Relaxed structures from a DFT study of one He atom in amorphous HfO2

They can include metastable forms, forms that only their symmetry keeps from distorting, and reference structures, such as a clean host or a free molecule. Many lattices were held, and may come from another functional. Learned potentials proposed many of the starting structures, and made any amorphous part.

A cell of the film with one added He (1 He, 36 Hf and 72 O atoms), relaxed in r2SCAN+rVV10:
109
Lattice="10.7145 0.1973 -0.1359 0.1943 10.854 0.1814 -0.1322 0.1813 10.7208" pbc="T T T"
Hf 9.113 7.658 0.037
Hf 1.71 1.212 0.144
Hf 9.972 4.228 0.068
Hf 9.429 10.975 0.062
O 6.228 1.913 0.193
O 10.403 2.214 0.26
O 8.076 4.072 0.278
O 2.368 8.424 0.401
O 3.906 3.972 0.488
O 5.77 6.02 0.475
Hf 6.594 9.417 0.49
O 3.408 10.84 0.851
O 8.584 9.347 1.056
O 0.172 7.546 1.236
Hf 4.119 7.131 1.289
O 0.535 10.551 1.299
O 8.54 0.982 1.521
O 8.58 6.473 1.558
O 2.31 6.248 1.684
Hf 2.434 4.195 1.813
O 1.667 2.26 1.881
O 0.114 4.665 1.942
O 6.355 7.995 1.956
O 6.31 3.889 2.127
Hf 6.855 1.931 2.211
Hf 1.611 8.989 2.235
O 6.271 10.567 2.166
Hf 6.757 5.88 2.435
Hf 10.357 1.712 2.456
O 3.642 8.675 2.546
Hf 4.213 10.746 2.73
O 4.545 1.79 2.794
O 4.637 5.952 2.857
Hf 10.185 6.53 2.886
O 8.758 2.797 3.057
O 2.372 10.609 3.54
O 0.604 8.023 3.702
Hf 6.838 9.036 3.729
O 3.085 4.043 3.807
O 8.226 5.394 3.865
O 10.667 10.969 4.002
O 8.791 7.832 4.099
O 6.273 7.041 4.178
O 8.288 10.364 4.198
O 6.482 1.843 4.332
O 0.419 2.417 4.324
O 0.128 5.085 4.443
O 5.257 10.084 4.498
Hf 4.559 2.63 4.645
Hf 9.339 3.901 4.682
Hf 4.417 6.131 4.88
Hf 10.048 9.214 4.914
Hf 1.398 0.489 5.116
O 2.713 2.066 5.346
O 5.372 4.333 5.255
Hf 1.673 3.97 5.408
Hf 7.542 0.675 5.525
O 3.754 7.965 5.532
O 8.858 2.132 5.73
O 2.513 5.831 5.66
Hf 7.67 6.709 5.669
O 7.004 8.79 5.874
O 10.712 7.365 6.233
O 1.07 9.463 6.237
O 10.657 4.047 6.446
O 8.376 4.913 6.424
O 5.923 6.306 6.527
Hf 4.819 9.385 6.464
O 3.302 10.742 6.54
O 9.237 10.148 6.71
O 4.876 2.222 6.773
Hf 2.003 7.459 6.84
O 0.693 1.157 6.987
O 2.525 3.62 7.246
Hf 5.91 4.312 7.346
O 6.63 10.941 7.27
Hf 2.923 1.629 7.535
O 8.508 7.332 7.501
Hf 9.525 2.63 7.569
Hf 10.054 5.899 7.612
O 7.363 2.707 7.886
O 4.223 5.508 7.97
O 3.56 8.382 7.971
O 5.864 8.618 8.04
Hf 7.763 9.181 8.011
Hf 0.234 10.106 8.132
O 1.416 5.933 8.254
O 9.635 1.013 8.727
Hf 5.913 1.463 8.714
O 4.174 0.364 8.766
O 9.819 4.152 8.776
O 1.258 8.43 8.764
O 4.928 3.318 8.98
O 6.548 5.347 8.98
Hf 2.894 4.465 9.133
Hf 5.267 6.96 9.064
O 2.342 2.461 9.402
O 9.543 9.406 9.355
O 1.664 10.926 9.374
Hf 3.135 9.565 9.567
O 10.022 6.46 9.687
O 7.32 10.832 9.768
O 7.21 8.077 9.887
He 8.174 2.201 10.045
O 3.35 6.571 10.033
Hf 1.318 6.861 10.358
O 4.766 8.715 10.512
O 1.35 4.744 10.556
Hf 5.915 4.161 10.682

A cell of the film with one added He (1 He, 36 Hf and 72 O atoms), relaxed in r2SCAN+rVV10:
109
Lattice="10.7145 0.1973 -0.1359 0.1943 10.854 0.1814 -0.1322 0.1813 10.7208" pbc="T T T"
Hf 9.108 7.658 0.042
Hf 1.666 1.197 0.125
Hf 9.993 4.177 0.058
O 6.303 1.928 0.171
O 10.263 2.135 0.186
O 8.098 4.108 0.242
O 2.368 8.454 0.38
O 3.9 3.993 0.504
O 5.772 6.026 0.469
Hf 6.593 9.407 0.488
O 3.369 10.886 0.894
O 8.569 9.346 1.061
O 0.167 7.569 1.228
Hf 4.128 7.136 1.274
O 0.519 10.553 1.323
O 8.516 0.955 1.564
O 8.552 6.515 1.584
O 1.483 2.39 1.732
O 2.3 6.293 1.686
Hf 2.413 4.253 1.797
O 0.079 4.737 1.906
O 6.329 7.993 1.957
O 6.33 3.899 2.108
Hf 6.84 1.936 2.222
Hf 1.615 8.988 2.227
O 6.261 10.554 2.159
Hf 6.752 5.889 2.442
Hf 10.315 1.691 2.46
O 3.665 8.681 2.521
Hf 4.222 10.725 2.743
O 4.62 1.773 2.801
O 4.624 5.948 2.854
Hf 10.173 6.544 2.886
O 8.752 2.808 3.059
He 2.507 1.853 3.365
O 2.38 10.539 3.579
O 0.598 8.03 3.697
Hf 6.845 9.038 3.724
O 3.063 4.006 3.794
O 8.213 5.397 3.88
O 10.668 10.98 4.025
O 8.776 7.84 4.113
O 6.264 7.05 4.181
O 8.291 10.365 4.191
O 0.432 2.404 4.322
O 6.498 1.869 4.364
O 0.131 5.077 4.422
O 5.268 10.096 4.507
Hf 4.574 2.632 4.67
Hf 9.34 3.909 4.69
Hf 4.411 6.148 4.874
Hf 10.052 9.214 4.913
Hf 1.4 0.489 5.144
O 5.36 4.348 5.255
O 2.731 2.072 5.437
Hf 1.671 3.968 5.425
Hf 7.553 0.669 5.526
O 3.739 7.98 5.516
O 2.513 5.832 5.649
O 8.851 2.143 5.747
Hf 7.662 6.715 5.675
O 6.993 8.806 5.876
O 10.709 7.373 6.214
O 1.071 9.469 6.24
O 10.649 4.054 6.438
O 8.371 4.921 6.434
O 5.907 6.329 6.532
Hf 4.822 9.38 6.457
O 3.312 10.738 6.588
O 9.238 10.143 6.702
O 4.9 2.253 6.797
Hf 1.997 7.468 6.828
O 0.686 1.154 6.996
O 2.516 3.639 7.274
O 6.659 10.972 7.291
Hf 5.886 4.326 7.355
O 8.505 7.348 7.492
Hf 2.926 1.646 7.569
Hf 9.476 2.661 7.595
Hf 10.057 5.921 7.609
O 7.373 2.753 7.956
O 4.218 5.513 7.97
O 3.572 8.349 7.968
Hf 7.767 9.194 8.016
O 5.861 8.656 8.05
Hf 0.218 10.124 8.129
O 1.417 5.958 8.241
O 9.578 1.02 8.709
Hf 5.933 1.484 8.744
O 1.261 8.451 8.743
O 4.182 0.388 8.806
O 9.871 4.183 8.769
O 4.917 3.332 9.003
O 6.545 5.366 8.971
Hf 5.261 6.977 9.051
Hf 2.892 4.484 9.15
O 2.318 2.482 9.423
O 9.54 9.419 9.361
O 1.662 10.934 9.362
Hf 3.141 9.57 9.535
O 10.021 6.492 9.668
O 7.32 10.84 9.785
O 7.208 8.079 9.88
O 3.346 6.581 10.031
Hf 1.304 6.894 10.343
O 1.344 4.79 10.547
O 4.758 8.724 10.5
Hf 5.943 4.18 10.673
Hf 9.26 11.184 10.782

A cell of the film with one added He (1 He, 36 Hf and 72 O atoms), relaxed in r2SCAN+rVV10:
109
Lattice="10.7145 0.1973 -0.1359 0.1943 10.854 0.1814 -0.1322 0.1813 10.7208" pbc="T T T"
Hf 10.065 4.146 0.035
Hf 9.124 7.634 0.044
O 6.35 1.899 0.142
Hf 9.43 10.964 0.075
Hf 1.741 1.211 0.16
O 8.165 4.052 0.226
O 10.417 2.138 0.283
O 4.082 3.93 0.387
O 5.793 6.016 0.442
O 2.384 8.383 0.428
Hf 6.596 9.412 0.494
O 3.42 10.812 0.849
O 8.565 9.338 1.064
Hf 4.131 7.178 1.281
O 0.174 7.562 1.251
O 0.549 10.536 1.318
O 8.567 0.949 1.552
O 8.425 6.668 1.63
O 10.475 5.062 1.71
O 2.351 6.151 1.678
O 1.772 2.352 1.824
Hf 2.838 4.16 1.836
O 6.201 8.021 1.968
O 6.357 3.872 2.071
Hf 6.887 1.918 2.187
Hf 1.584 8.979 2.249
O 6.259 10.595 2.16
Hf 6.721 5.868 2.42
Hf 10.365 1.669 2.485
O 3.596 8.672 2.582
Hf 4.197 10.765 2.734
O 4.493 1.837 2.79
O 4.595 5.845 2.782
Hf 10.072 6.566 2.924
O 8.775 2.774 3.058
He 1.21 4.082 3.068
O 2.337 10.657 3.519
O 0.566 8.036 3.721
Hf 6.796 9.024 3.735
O 8.186 5.389 3.864
O 3.253 4.087 3.953
O 10.645 10.963 4.048
O 6.204 7.004 4.157
O 8.734 7.834 4.175
O 8.271 10.33 4.199
O 6.49 1.799 4.297
O 0.428 2.404 4.322
O 0.071 5.103 4.457
O 5.215 10.08 4.485
Hf 4.603 2.597 4.699
Hf 9.316 3.91 4.681
Hf 4.375 6.025 4.851
Hf 10.039 9.199 4.947
Hf 1.401 0.467 5.14
O 5.483 4.301 5.262
O 2.716 2.044 5.356
Hf 7.561 0.66 5.518
Hf 1.662 3.936 5.452
O 3.731 7.894 5.516
O 8.852 2.134 5.729
O 2.486 5.79 5.702
Hf 7.61 6.697 5.67
O 6.926 8.779 5.859
O 10.724 7.36 6.261
O 1.068 9.45 6.261
O 10.639 4.048 6.43
O 8.334 4.91 6.436
Hf 4.802 9.306 6.441
O 5.867 6.316 6.527
O 3.305 10.706 6.551
O 9.233 10.137 6.723
O 4.895 2.183 6.773
Hf 2.005 7.43 6.868
O 0.678 1.147 6.996
O 2.523 3.586 7.264
Hf 5.973 4.316 7.343
O 6.679 10.947 7.28
Hf 2.951 1.588 7.549
O 8.492 7.341 7.476
Hf 9.52 2.614 7.576
Hf 10.042 5.908 7.613
O 7.408 2.707 7.923
O 4.256 5.47 7.997
O 3.572 8.339 7.973
O 5.863 8.63 8.049
Hf 7.758 9.19 8.033
Hf 0.236 10.094 8.154
O 1.425 5.904 8.291
Hf 5.953 1.447 8.721
O 9.884 4.147 8.738
O 4.197 0.346 8.778
O 9.619 1.016 8.758
O 1.275 8.428 8.785
O 6.622 5.383 8.941
O 5.011 3.306 8.951
Hf 2.925 4.445 9.137
Hf 5.276 6.958 9.061
O 2.406 2.438 9.42
O 9.552 9.398 9.373
O 1.68 10.93 9.367
Hf 3.123 9.536 9.565
O 10.043 6.444 9.688
O 7.341 10.809 9.768
O 7.221 8.08 9.887
O 3.362 6.565 10.04
Hf 1.328 6.795 10.42
O 4.769 8.713 10.488
Hf 6.056 4.165 10.607
O 1.434 4.686 10.647

A cell of the film with one added He (1 He, 36 Hf and 72 O atoms), relaxed in r2SCAN+rVV10:
109
Lattice="10.9357 -0.0286 -0.0295 -0.025 11.1974 -0.152 -0.031 -0.1551 10.9693" pbc="T T T"
Hf 2.226 6.04 -0.045
O 3.482 9.004 0.006
O 4.366 6.285 0.138
Hf 10.408 8.068 0.114
O 10.312 0.839 0.304
O 7.755 0.688 0.456
Hf 8.14 5.587 0.509
O 2.247 0.129 1.117
O 9.276 4.017 1.081
Hf 5.125 8.148 1.065
O 2.845 4.474 1.165
O 1.263 7.323 1.156
O 4.265 2.41 1.26
Hf 4.873 4.408 1.29
O 5.583 10.277 1.34
Hf 5.983 1.163 1.388
O 6.674 6.799 1.401
Hf 2.024 9.232 1.501
Hf 2.282 2.229 1.557
O 9.558 6.84 1.564
Hf 9.127 10.873 1.588
O 0.554 3.378 1.779
O 10.717 9.297 1.932
O 6.485 3.091 1.958
O 3.474 7.964 2.291
O 8.188 9.332 2.625
O 7.689 0.676 2.88
O 8.111 5.238 2.87
Hf 10.222 4.422 2.96
O 5.14 5.147 3.132
O 5.659 8.41 3.119
O 5.202 0.72 3.305
Hf 6.448 10.237 3.339
O 10.118 0.291 3.445
Hf 9.7 7.993 3.356
O 1.943 1.584 3.456
Hf 6.684 6.657 3.521
O 2.309 9.816 3.49
Hf 7.164 3.627 3.724
O 9.093 3.024 3.863
O 10.675 6.246 3.951
Hf 3.731 8.349 4.333
Hf 0.89 11.016 4.259
O 0.769 4.073 4.461
O 2.791 6.46 4.638
O 8.143 7.461 4.575
O 10.709 9.168 4.678
O 4.132 3.102 4.81
Hf 8.802 1.157 4.866
Hf 5.011 1.326 5.14
O 6.877 2.211 5.102
O 6.611 5.033 5.096
O 5.298 7.095 5.107
O 7.232 10.923 5.099
Hf 4.313 5.18 5.209
O 4.889 10.081 5.19
O 0.232 1.554 5.343
Hf 1.995 2.647 5.264
Hf 1.043 5.84 5.529
O 3.053 0.81 5.663
O 2.759 8.729 6.039
O 9.459 10.969 6.201
O 2.612 4.482 6.269
O 1.094 10.683 6.467
O 9.143 2.334 6.622
Hf 6.792 6.369 6.701
O 0.18 7.313 6.654
Hf 10.523 9.28 6.729
Hf 6.438 10.151 6.794
Hf 3.17 10.436 6.817
O 7.118 8.333 7.023
O 4.918 5.579 7.076
O 5.36 0.901 7.201
O 8.532 5.424 7.221
Hf 10.78 1.2 7.299
O 1.587 2.302 7.392
O 0.414 4.923 7.395
O 4.788 9.646 7.91
Hf 8.432 3.48 8.122
O 6.436 3.833 8.105
O 9.472 8.282 8.171
Hf 2.096 4.064 8.309
Hf 10.144 6.29 8.276
He 2.233 8.196 8.531
O 7.482 10.392 8.512
O 10.611 10.824 8.558
Hf 5.57 2.096 8.779
O 6.545 6.599 8.757
O 2.738 10.831 8.855
O 10.005 2.083 9.032
O 4.012 3.379 8.986
O 3.02 5.767 8.992
O 7.543 1.857 9.109
Hf 5.06 5.294 9.141
Hf 7.638 8.369 9.201
O 9.322 4.497 9.632
Hf 8.791 0.342 9.761
O 0.461 6.772 9.784
Hf 4.485 10.107 9.845
O 1.087 4.348 10.059
O 8.735 6.887 10.131
O 5.935 8.702 10.234
Hf 1.159 -0.014 10.278
O 5.234 0.773 10.315
O 1.513 1.97 10.611
O 6.273 4.466 10.738
O 0.867 9.323 10.66
O 8.92 9.49 10.67
Hf 10.63 3.064 10.777

A cell of the film with one added He (1 He, 36 Hf and 72 O atoms), relaxed in r2SCAN+rVV10:
109
Lattice="10.9357 -0.0286 -0.0295 -0.025 11.1974 -0.152 -0.031 -0.1551 10.9693" pbc="T T T"
Hf 2.088 5.98 -0.026
O 3.518 9 0.014
Hf 10.446 8.166 0.075
O 10.297 0.821 0.249
O 4.27 6.208 0.189
O 7.751 0.724 0.441
Hf 8.397 5.697 0.642
Hf 5.125 8.069 1.05
O 2.239 0.126 1.109
O 10.25 4.924 1.073
O 2.673 4.394 1.216
O 1.238 7.363 1.151
Hf 4.745 4.345 1.288
O 6.601 6.556 1.321
Hf 5.965 1.176 1.416
O 5.583 10.281 1.367
O 4.212 2.372 1.466
O 9.333 7.264 1.548
Hf 2.051 9.251 1.508
Hf 2.228 2.132 1.615
Hf 9.133 10.931 1.597
O 6.542 3.148 1.819
O 0.307 2.907 1.898
O 10.789 9.418 1.915
O 3.501 7.98 2.302
O 8.235 9.446 2.712
O 8.251 5.181 2.783
O 7.656 0.721 2.874
Hf 10.352 4.349 3.023
O 5.76 8.353 3.054
O 5.247 5.038 3.177
Hf 6.441 10.24 3.339
O 5.218 0.734 3.361
Hf 9.745 8.084 3.368
O 10.101 0.347 3.451
O 2.006 1.531 3.522
Hf 6.755 6.627 3.527
O 2.326 9.822 3.501
Hf 7.142 3.629 3.65
O 9.062 2.983 3.777
O 10.764 6.3 3.849
Hf 0.891 11.061 4.235
Hf 3.769 8.363 4.341
O 0.918 4.107 4.396
O 8.221 7.458 4.531
O 2.861 6.466 4.574
O 10.731 9.262 4.682
Hf 8.77 1.203 4.866
O 4.179 3.091 4.877
O 6.892 2.279 5.082
O 6.772 5.055 5.111
O 5.353 7.061 5.069
O 7.163 10.996 5.138
Hf 5.089 1.31 5.224
Hf 4.346 5.171 5.188
O 4.918 10.012 5.175
O 0.237 1.603 5.328
Hf 2.07 2.635 5.299
He 9.405 4.817 5.411
Hf 1.109 5.917 5.44
O 3.116 0.827 5.72
O 2.772 8.717 6.043
O 2.605 4.54 6.218
O 9.429 11.017 6.2
O 1.118 10.743 6.459
O 9.123 2.406 6.627
O 0.226 7.418 6.573
Hf 10.541 9.385 6.717
Hf 6.79 6.245 6.82
Hf 6.432 10.102 6.827
Hf 3.189 10.433 6.838
O 4.879 5.615 7.067
O 7.084 8.219 7.087
O 5.356 0.819 7.279
Hf 10.736 1.267 7.28
O 0.393 5.013 7.261
O 1.536 2.329 7.36
O 8.585 5.448 7.525
O 4.786 9.574 7.924
O 6.443 3.855 8.015
O 9.493 8.373 8.145
Hf 8.391 3.445 8.241
Hf 2.011 4.096 8.22
Hf 10.266 6.464 8.162
O 3.882 3.344 8.482
O 7.473 10.296 8.537
O 10.612 10.872 8.53
Hf 5.5 2.184 8.872
O 6.482 6.494 8.906
O 2.762 10.824 8.86
O 7.485 1.733 8.961
O 10.008 2.146 9.037
O 2.933 5.744 9.04
Hf 4.917 5.225 9.117
Hf 7.639 8.283 9.221
Hf 8.757 0.324 9.738
O 0.518 6.827 9.741
Hf 4.521 10.094 9.854
O 0.932 4.329 9.951
O 8.876 6.815 10.047
Hf 1.16 0.024 10.234
O 8.748 4.032 10.201
O 5.974 8.681 10.277
O 5.167 0.787 10.37
O 5.509 3.775 10.441
O 1.509 1.996 10.623
O 0.92 9.359 10.614
O 8.914 9.485 10.663
Hf 10.623 3.043 10.877

A cell of the film with one added He (1 He, 36 Hf and 72 O atoms), relaxed in r2SCAN+rVV10:
109
Lattice="10.9357 -0.0286 -0.0295 -0.025 11.1974 -0.152 -0.031 -0.1551 10.9693" pbc="T T T"
Hf 2.251 6.08 -0.022
O 3.47 8.968 0.036
Hf 10.413 8.071 0.15
O 4.39 6.298 0.159
O 10.311 0.845 0.333
O 7.738 0.664 0.467
Hf 8.155 5.602 0.529
O 2.269 0.124 1.143
O 9.317 4.044 1.091
Hf 5.13 8.154 1.084
O 2.86 4.502 1.187
O 1.261 7.324 1.196
O 4.268 2.421 1.279
Hf 4.884 4.415 1.29
O 5.553 10.282 1.34
Hf 5.975 1.166 1.399
O 6.695 6.827 1.418
Hf 2.029 9.229 1.543
Hf 2.295 2.217 1.589
O 9.562 6.858 1.595
Hf 9.117 10.87 1.603
O 0.575 3.363 1.806
O 6.502 3.092 1.944
O 10.724 9.309 1.981
O 3.48 7.958 2.321
O 8.182 9.329 2.648
O 7.677 0.677 2.878
O 8.127 5.25 2.875
Hf 10.245 4.424 2.981
O 5.182 5.138 3.137
O 5.661 8.423 3.139
O 5.198 0.724 3.326
Hf 6.445 10.249 3.35
Hf 9.699 7.995 3.387
O 10.1 0.315 3.457
O 1.979 1.564 3.501
Hf 6.697 6.67 3.532
O 2.31 9.811 3.542
Hf 7.163 3.646 3.716
O 9.1 3.037 3.87
O 10.691 6.253 3.97
Hf 0.858 11.018 4.259
Hf 3.744 8.338 4.351
O 0.789 4.082 4.494
O 2.817 6.447 4.632
O 8.149 7.452 4.617
O 10.688 9.185 4.7
O 4.157 3.107 4.827
Hf 8.793 1.181 4.882
O 6.902 2.226 5.084
O 6.63 5.043 5.11
O 5.314 7.102 5.112
O 7.232 10.933 5.093
Hf 5.035 1.329 5.175
Hf 4.344 5.183 5.229
O 4.877 10.094 5.239
Hf 2.02 2.651 5.302
O 0.253 1.554 5.36
Hf 1.067 5.861 5.544
O 3.114 0.858 5.809
O 2.764 8.656 6.081
O 9.447 10.99 6.221
O 2.646 4.497 6.287
O 1.096 10.682 6.463
O 9.153 2.351 6.643
Hf 6.831 6.397 6.705
O 0.177 7.339 6.657
Hf 10.514 9.296 6.751
Hf 6.471 10.203 6.821
Hf 3.156 10.365 6.837
O 7.123 8.367 7.043
O 4.947 5.616 7.091
O 5.56 0.986 7.202
O 8.571 5.446 7.227
Hf 10.785 1.215 7.316
O 1.55 2.372 7.42
O 0.456 4.974 7.417
O 4.817 9.739 7.939
Hf 8.462 3.516 8.14
O 6.476 3.875 8.108
O 9.479 8.299 8.196
He 3.45 1.437 8.344
Hf 2.132 4.132 8.324
Hf 10.167 6.319 8.298
O 7.52 10.416 8.541
O 10.616 10.837 8.573
Hf 5.622 2.151 8.808
O 6.597 6.621 8.76
O 2.671 10.659 8.889
O 4.067 3.478 9.037
O 3.035 5.846 9.004
O 10.027 2.099 9.056
O 7.572 1.925 9.198
Hf 5.081 5.353 9.159
Hf 7.651 8.393 9.226
O 9.371 4.526 9.639
Hf 8.802 0.375 9.79
O 0.486 6.805 9.806
Hf 4.463 10.107 9.889
O 1.131 4.369 10.083
O 8.751 6.903 10.157
O 5.922 8.703 10.238
Hf 1.146 -0.028 10.307
O 5.207 0.788 10.313
O 1.536 1.958 10.632
O 0.861 9.329 10.72
O 8.93 9.493 10.704
Hf 10.67 3.087 10.787
O 6.302 4.502 10.751

A cell of the film with one added He (1 He, 36 Hf and 72 O atoms), relaxed in r2SCAN+rVV10:
109
Lattice="10.9357 -0.0286 -0.0295 -0.025 11.1974 -0.152 -0.031 -0.1551 10.9693" pbc="T T T"
Hf 2.201 6.058 -0.052
He 7.876 2.907 0.041
O 3.441 8.991 0.003
O 4.331 6.292 0.144
Hf 10.385 8.082 0.105
O 10.272 0.84 0.299
O 7.702 0.636 0.428
Hf 8.112 5.647 0.519
O 2.219 0.125 1.118
O 9.39 4.198 1.076
Hf 5.083 8.148 1.071
O 2.805 4.482 1.162
O 1.218 7.321 1.159
O 4.237 2.411 1.254
Hf 4.834 4.41 1.29
O 5.524 10.275 1.333
Hf 5.944 1.151 1.386
O 6.643 6.825 1.411
Hf 1.99 9.23 1.509
Hf 2.256 2.21 1.562
O 9.472 6.941 1.568
Hf 9.097 10.877 1.582
O 0.523 3.311 1.796
O 10.7 9.324 1.935
O 6.451 3.083 1.959
O 3.435 7.959 2.298
O 8.157 9.348 2.636
O 7.649 0.683 2.862
O 8.079 5.237 2.863
Hf 10.219 4.414 2.977
O 5.111 5.151 3.128
O 5.623 8.415 3.124
O 5.166 0.716 3.302
Hf 6.416 10.239 3.34
O 10.081 0.3 3.447
Hf 9.667 8.011 3.361
O 1.932 1.571 3.463
Hf 6.656 6.661 3.523
O 2.284 9.813 3.501
Hf 7.136 3.627 3.718
O 9.063 3.018 3.844
O 10.653 6.251 3.938
Hf 3.7 8.353 4.342
Hf 0.861 11.021 4.256
O 0.765 4.075 4.461
O 2.765 6.465 4.641
O 8.117 7.46 4.577
O 10.683 9.182 4.684
O 4.108 3.103 4.805
Hf 8.775 1.159 4.868
Hf 4.98 1.326 5.134
O 6.85 2.216 5.108
O 6.582 5.032 5.089
O 5.271 7.093 5.107
O 7.203 10.928 5.096
Hf 4.289 5.182 5.206
O 4.862 10.074 5.187
O 0.217 1.555 5.342
Hf 1.979 2.644 5.269
Hf 1.02 5.847 5.527
O 3.027 0.809 5.664
O 2.739 8.722 6.066
O 9.43 10.979 6.21
O 2.593 4.486 6.268
O 1.07 10.689 6.468
O 9.15 2.357 6.595
O 0.149 7.315 6.646
Hf 6.77 6.364 6.693
Hf 10.502 9.281 6.733
Hf 6.406 10.144 6.789
Hf 3.145 10.438 6.828
O 7.079 8.326 7.008
O 4.904 5.561 7.073
O 5.293 0.884 7.189
O 8.506 5.414 7.201
Hf 10.759 1.204 7.298
O 1.566 2.307 7.397
O 0.396 4.928 7.388
O 4.764 9.645 7.918
Hf 8.406 3.467 8.099
O 6.412 3.832 8.149
O 9.435 8.274 8.156
Hf 2.084 4.078 8.3
Hf 10.117 6.282 8.272
O 7.454 10.355 8.507
O 10.586 10.816 8.555
O 6.525 6.595 8.75
Hf 5.532 2.079 8.758
O 2.706 10.816 8.861
O 7.51 1.764 8.956
O 9.969 2.076 9.038
O 3.985 3.385 8.983
O 3 5.785 8.985
Hf 5.038 5.296 9.146
Hf 7.604 8.359 9.191
O 9.297 4.481 9.597
Hf 8.762 0.314 9.74
O 0.444 6.787 9.768
Hf 4.456 10.096 9.854
O 1.072 4.356 10.051
O 8.722 6.883 10.115
O 5.905 8.69 10.239
Hf 1.127 -0.013 10.276
O 5.201 0.776 10.305
O 1.493 1.969 10.605
O 0.846 9.327 10.66
O 8.902 9.481 10.66
Hf 10.632 3.078 10.768
O 6.242 4.508 10.761

A cell of the film with one added He (1 He, 36 Hf and 72 O atoms), relaxed in r2SCAN+rVV10:
109
Lattice="10.7295 0.3546 -0.2047 0.3523 11.1842 -0.2628 -0.1963 -0.2633 11.0769" pbc="T T T"
O 8.024 9.151 -0.314
O 10.332 7.991 -0.088
O 10.229 11.03 -0.004
O 1.212 2.212 0.435
O 3.908 4.489 0.409
O 5.646 9.946 0.491
Hf 0.795 6.073 0.69
O 9.141 3.616 0.888
O 5.09 6.665 1.007
Hf 6.529 8.153 0.952
O 7.502 5.56 1.092
Hf 1.247 0.026 1.213
Hf 5.099 0.73 1.243
Hf 8.941 1.568 1.189
O 2.553 7.154 1.204
Hf 9.75 9.434 1.291
Hf 2.841 2.951 1.488
Hf 5.676 4.617 1.508
O 6.987 1.567 1.637
O 3.054 0.745 1.666
O 1.657 4.575 1.752
O 1.08 9.508 1.85
O 4.832 2.73 2.044
O 8.183 8.276 2.098
O 10.289 6.027 2.158
O 9.062 11.055 2.35
O 0.088 1.066 2.487
Hf 8.794 4.63 2.671
O 5.639 8.456 2.703
Hf 3.999 7.221 2.772
O 6.862 3.97 3.11
O 5.448 0.202 3.233
O 8.763 2.497 3.206
O 10.306 8.755 3.192
O 3.332 9.264 3.18
O 4.842 5.409 3.284
O 2.453 3.205 3.601
Hf 6.668 1.88 3.659
Hf 1.096 4.89 3.713
O 2.133 6.72 3.828
Hf 1.499 8.837 3.824
Hf 9.816 0.904 3.982
He 2.944 0.626 4.064
O 7.878 6.127 4.138
Hf 8.584 8.115 4.081
O 10.098 4.613 4.294
Hf 5.046 9.735 4.28
O 1.064 10.646 4.594
O 4.424 7.641 4.813
O 5.379 2.951 4.883
Hf 6.194 4.928 4.94
O 6.98 9.118 4.883
O 7.95 0.958 5.097
O 10.033 7.14 5.241
Hf 3.435 3.357 5.324
O 10.541 1.947 5.601
O 1.994 4.801 5.606
O 9.352 9.534 5.644
O 7.909 3.778 5.724
O 5.481 0.094 5.774
Hf 3.023 6.621 5.929
O 1.738 8.3 5.852
Hf 9.027 5.557 6.007
O 3.514 10.285 5.98
O 4.485 5.058 6.082
Hf 7.717 10.661 6.106
O 2.899 1.754 6.299
Hf 1.306 0.419 6.593
O 7.025 6.035 6.587
Hf 10.693 8.42 6.753
Hf 9.12 2.594 6.913
O 10.218 4.298 7.111
Hf 4.361 0.433 7.406
O 4.116 7.578 7.419
O 0.898 9.972 7.491
O 1.516 6.606 7.567
O 8.492 0.777 7.697
O 9.717 6.759 7.733
Hf 2.872 9.172 7.95
O 6.693 11.054 7.878
O 5.068 2.258 8.206
Hf 5.876 6.747 8.15
O 7.16 8.385 8.202
O 2.49 0.345 8.312
O 0.06 1.384 8.377
Hf 0.749 5.021 8.539
O 9.736 9.271 8.506
O 4.589 10.003 8.473
O 8.038 3.328 8.582
O 2.186 3.479 8.798
Hf 10.272 11.178 8.952
Hf 6.886 1.647 9.143
O 4.514 5.47 9.133
Hf 8.818 7.645 9.385
O 7.46 6.105 9.505
Hf 4.221 3.532 9.601
Hf 6.214 9.704 9.564
Hf 1.677 1.636 9.66
O 2.647 8.372 9.712
O 10.091 5.207 10.01
O 5.38 7.774 9.979
O 1.395 10.894 10.001
O 1.781 5.718 10.108
O 8.572 1.344 10.209
Hf 8.142 4.388 10.359
O 5.905 0.486 10.488
O 6.19 3.389 10.491
Hf 3.474 6.778 10.507
O 3.504 1.852 10.605
